Relaxed structures from a DFT study of HCO adsorbed on Ir(111)

They can include metastable forms and reference structures, such as a clean host or a free molecule. Learned potentials proposed many of the starting structures, and made any amorphous part.

A slab (CHIr96O), relaxed in rev-vdW-DF2 with the first 64 atoms held:
99
Lattice="10.9144 0 0 -5.4572 9.4522 0 0 0 27.5" pbc="T T F"
Ir 1.364 0.788 6
Ir 4.093 0.788 6
Ir 6.822 0.788 6
Ir 9.55 0.788 6
Ir 0 3.151 6
Ir 2.729 3.151 6
Ir 5.457 3.151 6
Ir 8.186 3.151 6
Ir -1.364 5.514 6
Ir 1.364 5.514 6
Ir 4.093 5.514 6
Ir 6.822 5.514 6
Ir -2.729 7.877 6
Ir 0 7.877 6
Ir 2.729 7.877 6
Ir 5.457 7.877 6
Ir 0 0 8.228
Ir 2.729 0 8.228
Ir 5.457 0 8.228
Ir 8.186 0 8.228
Ir -1.364 2.363 8.228
Ir 1.364 2.363 8.228
Ir 4.093 2.363 8.228
Ir 6.822 2.363 8.228
Ir -2.729 4.726 8.228
Ir 0 4.726 8.228
Ir 2.729 4.726 8.228
Ir 5.457 4.726 8.228
Ir -4.093 7.089 8.228
Ir -1.364 7.089 8.228
Ir 1.364 7.089 8.228
Ir 4.093 7.089 8.228
Ir 0 1.575 10.456
Ir 2.729 1.575 10.456
Ir 5.457 1.575 10.456
Ir 8.186 1.575 10.456
Ir -1.364 3.938 10.456
Ir 1.364 3.938 10.456
Ir 4.093 3.938 10.456
Ir 6.822 3.938 10.456
Ir -2.729 6.301 10.456
Ir 0 6.301 10.456
Ir 2.729 6.301 10.456
Ir 5.457 6.301 10.456
Ir -4.093 8.665 10.456
Ir -1.364 8.665 10.456
Ir 1.364 8.665 10.456
Ir 4.093 8.665 10.456
Ir 1.364 0.788 12.684
Ir 4.093 0.788 12.684
Ir 6.822 0.788 12.684
Ir 9.55 0.788 12.684
Ir 0 3.151 12.684
Ir 2.729 3.151 12.684
Ir 5.457 3.151 12.684
Ir 8.186 3.151 12.684
Ir -1.364 5.514 12.684
Ir 1.364 5.514 12.684
Ir 4.093 5.514 12.684
Ir 6.822 5.514 12.684
Ir -2.729 7.877 12.684
Ir 0 7.877 12.684
Ir 2.729 7.877 12.684
Ir 5.457 7.877 12.684
Ir 5.465 0.012 14.908
Ir 8.184 0.002 14.899
Ir 1.372 2.363 14.898
Ir 4.102 2.355 14.905
Ir 6.808 2.352 14.907
Ir 9.547 2.36 14.903
Ir 0.009 4.729 14.896
Ir 2.75 4.713 14.94
Ir 5.452 4.708 14.92
Ir 8.185 4.719 14.893
Ir -4.09 7.084 14.897
Ir -1.354 7.096 14.897
Ir 1.37 7.091 14.908
Ir 4.097 7.084 14.899
Ir -5.455 9.45 14.897
Ir -2.717 9.45 14.893
Ir 2.693 1.549 17.062
Ir 0.007 1.569 17.079
Ir 8.21 1.568 17.087
Ir -1.347 3.937 17.079
Ir 1.357 3.933 17.082
Ir 6.877 3.956 17.061
Ir -2.712 6.299 17.08
Ir 0.008 6.299 17.081
Ir 2.735 6.316 17.084
Ir 5.476 6.314 17.079
Ir -4.084 8.653 17.08
Ir -1.358 8.654 17.076
Ir 1.377 8.665 17.086
Ir 4.104 8.66 17.083
Ir 4.093 3.95 17.153
Ir 5.469 1.581 17.255
C 5.044 2.24 19.045
O 4.431 3.336 19.189
H 5.304 1.7 19.977

A slab (CHIr96O), relaxed in rev-vdW-DF2 with the first 64 atoms held:
99
Lattice="10.9144 0 0 -5.4572 9.4522 0 0 0 27.5" pbc="T T F"
Ir 1.364 0.788 6
Ir 4.093 0.788 6
Ir 6.822 0.788 6
Ir 9.55 0.788 6
Ir 0 3.151 6
Ir 2.729 3.151 6
Ir 5.457 3.151 6
Ir 8.186 3.151 6
Ir -1.364 5.514 6
Ir 1.364 5.514 6
Ir 4.093 5.514 6
Ir 6.822 5.514 6
Ir -2.729 7.877 6
Ir 0 7.877 6
Ir 2.729 7.877 6
Ir 5.457 7.877 6
Ir 0 0 8.228
Ir 2.729 0 8.228
Ir 5.457 0 8.228
Ir 8.186 0 8.228
Ir -1.364 2.363 8.228
Ir 1.364 2.363 8.228
Ir 4.093 2.363 8.228
Ir 6.822 2.363 8.228
Ir -2.729 4.726 8.228
Ir 0 4.726 8.228
Ir 2.729 4.726 8.228
Ir 5.457 4.726 8.228
Ir -4.093 7.089 8.228
Ir -1.364 7.089 8.228
Ir 1.364 7.089 8.228
Ir 4.093 7.089 8.228
Ir 0 1.575 10.456
Ir 2.729 1.575 10.456
Ir 5.457 1.575 10.456
Ir 8.186 1.575 10.456
Ir -1.364 3.938 10.456
Ir 1.364 3.938 10.456
Ir 4.093 3.938 10.456
Ir 6.822 3.938 10.456
Ir -2.729 6.301 10.456
Ir 0 6.301 10.456
Ir 2.729 6.301 10.456
Ir 5.457 6.301 10.456
Ir -4.093 8.665 10.456
Ir -1.364 8.665 10.456
Ir 1.364 8.665 10.456
Ir 4.093 8.665 10.456
Ir 1.364 0.788 12.684
Ir 4.093 0.788 12.684
Ir 6.822 0.788 12.684
Ir 9.55 0.788 12.684
Ir 0 3.151 12.684
Ir 2.729 3.151 12.684
Ir 5.457 3.151 12.684
Ir 8.186 3.151 12.684
Ir -1.364 5.514 12.684
Ir 1.364 5.514 12.684
Ir 4.093 5.514 12.684
Ir 6.822 5.514 12.684
Ir -2.729 7.877 12.684
Ir 0 7.877 12.684
Ir 2.729 7.877 12.684
Ir 5.457 7.877 12.684
Ir 1.383 2.346 14.925
Ir 4.083 2.344 14.926
Ir -1.356 2.356 14.897
Ir 6.818 2.355 14.896
Ir -2.726 4.725 14.893
Ir 0.004 4.722 14.904
Ir 2.733 4.722 14.895
Ir 5.461 4.722 14.899
Ir -4.08 7.09 14.902
Ir -1.363 7.091 14.896
Ir 1.367 7.088 14.897
Ir 4.102 7.088 14.898
Ir -2.726 9.439 14.902
Ir -0.007 9.446 14.894
Ir 2.73 9.445 14.908
Ir -5.446 9.451 14.895
Ir -0.014 1.572 17.076
Ir 2.734 1.625 17.14
Ir 5.494 1.571 17.074
Ir 8.197 1.564 17.081
Ir -1.357 3.924 17.078
Ir 6.833 3.924 17.079
Ir 1.367 3.957 17.078
Ir 4.116 3.953 17.08
Ir -2.714 6.253 17.07
Ir 0.015 6.292 17.087
Ir 2.743 6.298 17.079
Ir 5.464 6.293 17.085
Ir 1.364 8.654 17.082
Ir 4.119 8.651 17.081
Ir -4.089 8.633 17.18
Ir -1.341 8.63 17.18
C -2.706 9.041 18.742
O 2.741 0.865 19.062
H -2.713 8.348 19.603

A slab (CHIr96O), relaxed in rev-vdW-DF2 with the first 64 atoms held:
99
Lattice="10.9144 0 0 -5.4572 9.4522 0 0 0 27.5" pbc="T T F"
Ir 1.364 0.788 6
Ir 4.093 0.788 6
Ir 6.822 0.788 6
Ir 9.55 0.788 6
Ir 0 3.151 6
Ir 2.729 3.151 6
Ir 5.457 3.151 6
Ir 8.186 3.151 6
Ir -1.364 5.514 6
Ir 1.364 5.514 6
Ir 4.093 5.514 6
Ir 6.822 5.514 6
Ir -2.729 7.877 6
Ir 0 7.877 6
Ir 2.729 7.877 6
Ir 5.457 7.877 6
Ir 0 0 8.228
Ir 2.729 0 8.228
Ir 5.457 0 8.228
Ir 8.186 0 8.228
Ir -1.364 2.363 8.228
Ir 1.364 2.363 8.228
Ir 4.093 2.363 8.228
Ir 6.822 2.363 8.228
Ir -2.729 4.726 8.228
Ir 0 4.726 8.228
Ir 2.729 4.726 8.228
Ir 5.457 4.726 8.228
Ir -4.093 7.089 8.228
Ir -1.364 7.089 8.228
Ir 1.364 7.089 8.228
Ir 4.093 7.089 8.228
Ir 0 1.575 10.456
Ir 2.729 1.575 10.456
Ir 5.457 1.575 10.456
Ir 8.186 1.575 10.456
Ir -1.364 3.938 10.456
Ir 1.364 3.938 10.456
Ir 4.093 3.938 10.456
Ir 6.822 3.938 10.456
Ir -2.729 6.301 10.456
Ir 0 6.301 10.456
Ir 2.729 6.301 10.456
Ir 5.457 6.301 10.456
Ir -4.093 8.665 10.456
Ir -1.364 8.665 10.456
Ir 1.364 8.665 10.456
Ir 4.093 8.665 10.456
Ir 1.364 0.788 12.684
Ir 4.093 0.788 12.684
Ir 6.822 0.788 12.684
Ir 9.55 0.788 12.684
Ir 0 3.151 12.684
Ir 2.729 3.151 12.684
Ir 5.457 3.151 12.684
Ir 8.186 3.151 12.684
Ir -1.364 5.514 12.684
Ir 1.364 5.514 12.684
Ir 4.093 5.514 12.684
Ir 6.822 5.514 12.684
Ir -2.729 7.877 12.684
Ir 0 7.877 12.684
Ir 2.729 7.877 12.684
Ir 5.457 7.877 12.684
Ir 8.183 0.002 14.895
Ir -1.366 2.369 14.899
Ir 1.369 2.359 14.899
Ir 4.097 2.359 14.899
Ir 6.825 2.365 14.902
Ir -2.722 4.739 14.91
Ir -0.001 4.723 14.891
Ir 2.736 4.724 14.897
Ir 5.47 4.729 14.901
Ir -4.073 7.081 14.904
Ir -1.366 7.08 14.905
Ir 1.364 7.089 14.9
Ir 4.102 7.088 14.903
Ir -5.449 9.447 14.897
Ir -2.712 9.435 14.918
Ir -0.014 9.437 14.94
Ir 0.008 1.574 17.078
Ir 2.735 1.589 17.081
Ir 5.476 1.589 17.087
Ir 8.196 1.574 17.079
Ir -1.347 3.925 17.078
Ir 1.378 3.928 17.08
Ir 4.108 3.933 17.081
Ir 6.83 3.942 17.086
Ir 0.06 6.27 17.062
Ir 2.747 6.297 17.081
Ir 5.458 6.294 17.086
Ir -4.127 8.684 17.064
Ir -1.346 8.676 17.147
Ir 1.394 8.66 17.081
Ir 4.098 8.665 17.08
Ir -2.716 6.311 17.256
C -2.293 6.969 19.046
O -1.668 8.058 19.189
H -2.561 6.435 19.979

A slab (CHIr96O), relaxed in rev-vdW-DF2 with the first 64 atoms held:
99
Lattice="10.9144 0 0 -5.4572 9.4522 0 0 0 27.5" pbc="T T F"
Ir 1.364 0.788 6
Ir 4.093 0.788 6
Ir 6.822 0.788 6
Ir 9.55 0.788 6
Ir 0 3.151 6
Ir 2.729 3.151 6
Ir 5.457 3.151 6
Ir 8.186 3.151 6
Ir -1.364 5.514 6
Ir 1.364 5.514 6
Ir 4.093 5.514 6
Ir 6.822 5.514 6
Ir -2.729 7.877 6
Ir 0 7.877 6
Ir 2.729 7.877 6
Ir 5.457 7.877 6
Ir 0 0 8.228
Ir 2.729 0 8.228
Ir 5.457 0 8.228
Ir 8.186 0 8.228
Ir -1.364 2.363 8.228
Ir 1.364 2.363 8.228
Ir 4.093 2.363 8.228
Ir 6.822 2.363 8.228
Ir -2.729 4.726 8.228
Ir 0 4.726 8.228
Ir 2.729 4.726 8.228
Ir 5.457 4.726 8.228
Ir -4.093 7.089 8.228
Ir -1.364 7.089 8.228
Ir 1.364 7.089 8.228
Ir 4.093 7.089 8.228
Ir 0 1.575 10.456
Ir 2.729 1.575 10.456
Ir 5.457 1.575 10.456
Ir 8.186 1.575 10.456
Ir -1.364 3.938 10.456
Ir 1.364 3.938 10.456
Ir 4.093 3.938 10.456
Ir 6.822 3.938 10.456
Ir -2.729 6.301 10.456
Ir 0 6.301 10.456
Ir 2.729 6.301 10.456
Ir 5.457 6.301 10.456
Ir -4.093 8.665 10.456
Ir -1.364 8.665 10.456
Ir 1.364 8.665 10.456
Ir 4.093 8.665 10.456
Ir 1.364 0.788 12.684
Ir 4.093 0.788 12.684
Ir 6.822 0.788 12.684
Ir 9.55 0.788 12.684
Ir 0 3.151 12.684
Ir 2.729 3.151 12.684
Ir 5.457 3.151 12.684
Ir 8.186 3.151 12.684
Ir -1.364 5.514 12.684
Ir 1.364 5.514 12.684
Ir 4.093 5.514 12.684
Ir 6.822 5.514 12.684
Ir -2.729 7.877 12.684
Ir 0 7.877 12.684
Ir 2.729 7.877 12.684
Ir 5.457 7.877 12.684
Ir 0.005 0.002 14.908
Ir 8.196 0.006 14.897
Ir -1.357 2.374 14.908
Ir 1.363 2.365 14.899
Ir 4.095 2.361 14.897
Ir 6.834 2.36 14.893
Ir -2.72 4.718 14.905
Ir -0.014 4.715 14.907
Ir 2.725 4.723 14.903
Ir 5.464 4.726 14.898
Ir -4.071 7.076 14.94
Ir -1.37 7.071 14.92
Ir 1.363 7.082 14.893
Ir 4.102 7.091 14.896
Ir -2.725 9.447 14.899
Ir 0.003 9.447 14.897
Ir 0.013 1.576 17.086
Ir 2.74 1.571 17.083
Ir 5.466 1.563 17.08
Ir 8.192 1.565 17.076
Ir 1.388 3.931 17.087
Ir 4.1 3.932 17.079
Ir 6.786 3.912 17.061
Ir 0.055 6.319 17.061
Ir 2.746 6.3 17.079
Ir 5.45 6.296 17.082
Ir -4.087 8.679 17.084
Ir -1.345 8.677 17.079
Ir 1.381 8.662 17.08
Ir 4.101 8.662 17.081
Ir -2.729 6.313 17.153
Ir -1.353 3.945 17.256
C -1.777 4.603 19.045
O -2.39 5.7 19.19
H -1.518 4.063 19.978
